Relaxed structures: Fm-3m Mg2Si(110) on Cmc21 ZrGeTe4(010)

3 cells of Mg2Si(110) on 2 of ZrGeTe4(010), with [1-1-2] along [100]; the film is strained by +3.2% and +1.3% in the plane and −0.9% along its normal. The learned potential PET-MAD placed the film on the substrate, for up to three pairs of terminations. DFT then relaxed up to 6 Å on each side of the interface, with the rest of the substrate held and the rest of the film rigid, and the same atoms of each slab alone.

The interface (12 Ge, 60 Mg, 30 Si, 48 Te and 12 Zr atoms), relaxed in r2SCAN+rVV10:
162
Lattice="7.9903 0 0 0 11.0912 0 0 0 60.48" pbc="T T F"
Te 0.006 10.726 7.591
Te 4.001 10.726 7.591
Te 0.002 2.08 8.829
Te 3.998 2.08 8.829
Te 1.993 8.044 9.186
Te 5.988 8.044 9.186
Zr 1.999 0.023 9.711
Zr 5.994 0.023 9.711
Te 1.996 4.697 10.831
Te 5.991 4.697 10.831
Ge 3.994 7.691 10.947
Ge 7.989 7.691 10.947
Ge 1.997 2.131 11.63
Ge 5.992 2.131 11.63
Te 0.003 10.258 11.749
Te 3.998 10.258 11.749
Zr 0 5.552 12.856
Zr 3.995 5.552 12.856
Te 0 2.52 13.374
Te 3.995 2.52 13.374
Te 1.998 7.613 13.707
Te 5.993 7.613 13.707
Te 1.998 5.219 15.04
Te 5.993 5.219 15.04
Te 1.998 10.764 15.633
Te 5.993 10.764 15.633
Te 1.998 2.068 16.966
Te 5.993 2.068 16.966
Te 0 8.065 17.298
Te 3.995 8.065 17.298
Zr 0 0.006 17.817
Zr 3.995 0.006 17.817
Te 0 4.695 18.95
Te 3.995 4.695 18.95
Ge 1.998 7.665 19.049
Ge 5.993 7.665 19.049
Ge 0 2.119 19.752
Ge 3.995 2.119 19.752
Te 1.998 10.241 19.85
Te 5.993 10.241 19.85
Zr 1.998 5.552 20.984
Zr 5.993 5.552 20.984
Te 1.998 2.52 21.502
Te 5.993 2.52 21.502
Te 0 7.613 21.834
Te 3.995 7.613 21.834
Te 0 5.219 23.168
Te 3.995 5.219 23.168
Te 0 10.764 23.761
Te 3.995 10.764 23.761
Te 0 2.068 25.094
Te 3.995 2.068 25.094
Te 1.998 8.065 25.426
Te 5.993 8.065 25.426
Zr 1.993 0.002 25.922
Zr 5.988 0.004 25.925
Te 5.95 4.742 27.201
Te 1.98 4.753 27.238
Ge 3.994 7.703 27.224
Ge 7.961 7.724 27.235
Ge 2.005 2.118 27.829
Ge 5.945 2.116 27.847
Te 3.988 10.284 27.946
Te 7.977 10.297 27.957
Zr 3.994 5.554 29.294
Zr 7.905 5.584 29.265
Te 3.963 2.435 29.636
Te 7.963 2.465 29.583
Te 1.959 7.76 29.832
Te 5.957 7.743 29.91
Te 6.062 4.628 31.414
Te 1.897 4.854 31.36
Mg 2.043 7.277 32.65
Mg 7.011 8.145 32.713
Mg 7.076 2.381 32.813
Mg 1.58 0.46 32.889
Si 7.058 10.803 32.959
Si 1.772 3.017 33.116
Mg 4.62 9.873 33.119
Si 4.585 7.212 33.226
Mg 4.063 4.568 33.395
Mg 0.501 4.343 35.05
Si 0.534 7.144 35.025
Mg 0.346 9.892 35.138
Si 3.09 10.812 35.132
Mg 5.86 0.692 35.176
Si 5.801 3.44 35.208
Mg 5.96 6.186 35.224
Mg 3.225 2.424 35.271
Mg 3.064 8.116 35.362
Mg 1.794 6.16 37.347
Mg 1.745 0.664 37.387
Mg 7.125 2.55 37.388
Si 1.791 3.43 37.392
Mg 4.458 4.355 37.391
Si 4.498 7.135 37.392
Mg 7.159 8.099 37.371
Mg 4.495 9.927 37.393
Si 7.122 10.842 37.427
Mg 5.793 0.667 39.605
Mg 3.142 2.512 39.606
Si 5.796 3.438 39.606
Mg 0.466 4.364 39.605
Mg 5.805 6.209 39.606
Si 0.47 7.135 39.606
Mg 3.129 8.061 39.605
Mg 0.478 9.906 39.606
Si 3.133 10.832 39.606
Mg 1.798 0.667 41.819
Mg 7.137 2.512 41.82
Si 1.801 3.438 41.821
Mg 4.461 4.364 41.819
Mg 1.81 6.209 41.82
Si 4.465 7.135 41.821
Mg 7.124 8.061 41.819
Mg 4.473 9.906 41.82
Si 7.128 10.832 41.821
Mg 5.793 0.667 44.033
Mg 3.142 2.512 44.034
Si 5.796 3.438 44.035
Mg 0.466 4.364 44.033
Mg 5.805 6.209 44.034
Si 0.47 7.135 44.035
Mg 3.129 8.061 44.033
Mg 0.478 9.906 44.034
Si 3.133 10.832 44.035
Mg 1.798 0.667 46.248
Mg 7.137 2.512 46.248
Si 1.801 3.438 46.249
Mg 4.461 4.364 46.248
Mg 1.81 6.209 46.248
Si 4.465 7.135 46.249
Mg 7.124 8.061 46.248
Mg 4.473 9.906 46.248
Si 7.128 10.832 46.249
Mg 5.793 0.667 48.462
Mg 3.142 2.512 48.462
Si 5.796 3.438 48.463
Mg 0.466 4.364 48.462
Mg 5.805 6.209 48.462
Si 0.47 7.135 48.463
Mg 3.129 8.061 48.462
Mg 0.478 9.906 48.462
Si 3.133 10.832 48.463
Mg 1.816 0.656 50.687
Mg 7.115 2.522 50.687
Si 1.802 3.438 50.723
Mg 4.48 4.353 50.687
Mg 1.789 6.219 50.687
Si 4.465 7.135 50.723
Mg 7.143 8.05 50.687
Mg 4.452 9.916 50.687
Si 7.129 10.832 50.723
Mg 5.655 0.744 52.771
Mg 3.271 2.432 52.773
Mg 0.329 4.441 52.771
Mg 5.934 6.13 52.773
Mg 2.992 8.138 52.771
Mg 0.607 9.826 52.773
Si 5.792 3.435 52.887
Si 0.465 7.132 52.887
Si 3.128 10.829 52.887

The strained slab of Fm-3m Mg2Si(110) alone (60 Mg and 30 Si atoms), relaxed in r2SCAN+rVV10:
90
Lattice="7.9903 0 0 0 11.0912 0 0 0 33.6" pbc="T T F"
Si 1.729 3.513 6.835
Si 4.393 7.21 6.835
Si 7.056 10.907 6.835
Mg 1.589 0.824 6.944
Mg 7.196 2.504 6.944
Mg 4.253 4.521 6.944
Mg 1.869 6.201 6.944
Mg 6.916 8.218 6.944
Mg 4.532 9.898 6.944
Mg 5.742 0.73 9.044
Mg 3.044 2.599 9.043
Si 5.725 3.513 8.993
Mg 0.415 4.427 9.044
Mg 5.707 6.296 9.043
Si 0.398 7.21 8.993
Mg 3.079 8.124 9.044
Mg 0.38 9.993 9.043
Si 3.061 10.907 8.993
Mg 1.716 0.75 11.254
Mg 7.07 2.58 11.254
Si 1.73 3.514 11.279
Mg 4.38 4.447 11.254
Mg 1.743 6.278 11.254
Si 4.394 7.211 11.279
Mg 7.043 8.144 11.254
Mg 4.407 9.975 11.254
Si 7.057 10.908 11.279
Mg 5.72 0.743 13.467
Mg 3.069 2.588 13.468
Si 5.724 3.514 13.468
Mg 0.393 4.44 13.467
Mg 5.733 6.285 13.468
Si 0.397 7.211 13.468
Mg 3.057 8.137 13.467
Mg 0.406 9.982 13.468
Si 3.06 10.908 13.468
Mg 1.725 0.743 15.681
Mg 7.064 2.588 15.682
Si 1.729 3.514 15.682
Mg 4.388 4.44 15.681
Mg 1.737 6.285 15.682
Si 4.392 7.211 15.682
Mg 7.052 8.137 15.681
Mg 4.401 9.982 15.682
Si 7.056 10.908 15.682
Mg 5.72 0.743 17.895
Mg 3.069 2.588 17.896
Si 5.724 3.514 17.896
Mg 0.393 4.44 17.895
Mg 5.733 6.285 17.896
Si 0.397 7.211 17.896
Mg 3.057 8.137 17.895
Mg 0.406 9.982 17.896
Si 3.06 10.908 17.896
Mg 1.725 0.743 20.109
Mg 7.064 2.588 20.11
Si 1.729 3.514 20.11
Mg 4.388 4.44 20.109
Mg 1.737 6.285 20.11
Si 4.392 7.211 20.11
Mg 7.052 8.137 20.109
Mg 4.401 9.982 20.11
Si 7.056 10.908 20.11
Mg 5.72 0.743 22.323
Mg 3.069 2.588 22.324
Si 5.724 3.514 22.325
Mg 0.393 4.44 22.323
Mg 5.733 6.285 22.324
Si 0.397 7.211 22.325
Mg 3.057 8.137 22.323
Mg 0.406 9.982 22.324
Si 3.06 10.908 22.325
Mg 1.744 0.732 24.549
Mg 7.043 2.598 24.549
Mg 4.407 4.429 24.549
Mg 1.716 6.295 24.549
Mg 7.07 8.126 24.549
Mg 4.379 9.992 24.549
Si 1.729 3.514 24.584
Si 4.393 7.211 24.584
Si 7.056 10.908 24.584
Mg 5.583 0.82 26.633
Mg 3.198 2.508 26.635
Mg 0.256 4.517 26.633
Mg 5.862 6.205 26.635
Mg 2.919 8.214 26.633
Mg 0.535 9.902 26.635
Si 5.719 3.511 26.749
Si 0.393 7.208 26.749
Si 3.056 10.905 26.749
